Relaxed crystal structures

Al3IrO6 (R3), relaxed in r2SCAN:
{"group": "R3", "cell": {"a": 4.892, "c": 13.24}, "sites": [["Ir", "3a", 0, 0, 0.347], ["Al", "3a", 0, 0, 0.1475], ["Al", "3a", 0, 0, 0.651], ["Al", "3a", 0, 0, 0.8514], ["O", "9b", 0.3196, -0.0069, 0.2475], ["O", "9b", 0.6929, -0.0261, 0.7534]]}

CoAl3O6 (P2), relaxed in r2SCAN:
{"group": "P2", "cell": {"a": 8.242, "b": 4.759, "c": 5.131, "beta": 122.38}, "sites": [["Co", "2e", 0.0962, 0, 0.2901], ["Al", "2e", 0.6019, 0.504, 0.3062], ["Al", "2e", 0.3996, 0.0051, 0.1963], ["Al", "2e", 0.8986, 0.4984, 0.1988], ["O", "1a", 0, 0.3081, 0], ["O", "1c", 0.5, 0.8096, 0], ["O", "2e", 0.1543, 0.8458, -0.0007], ["O", "2e", 0.6534, 0.3498, 0.0003], ["O", "1d", 0.5, 0.6975, 0.5], ["O", "1b", 0, 0.196, 0.5], ["O", "2e", 0.3492, 0.1583, 0.4995], ["O", "2e", 0.8476, 0.6479, 0.5012]]}

CoAl3O6 (Pc), relaxed in r2SCAN:
{"group": "Pc", "cell": {"a": 8.242, "b": 4.762, "c": 5.126, "beta": 122.37}, "sites": [["Co", "2a", 0.097, 0.7512, 0.292], ["Al", "2a", 0.8996, 0.7499, 0.7008], ["Al", "2a", 0.3978, 0.7504, 0.2], ["Al", "2a", 0.6001, 0.7511, 0.8099], ["O", "2a", -0.0038, 0.0541, 0.0011], ["O", "2a", 0.5006, 0.5561, 0.0064], ["O", "2a", 0.153, 0.6025, 0.0009], ["O", "2a", 0.846, 0.5945, 0.0031], ["O", "2a", 0.6542, 0.0969, 0.0054], ["O", "2a", 0.3499, 0.0943, 0.0034]]}
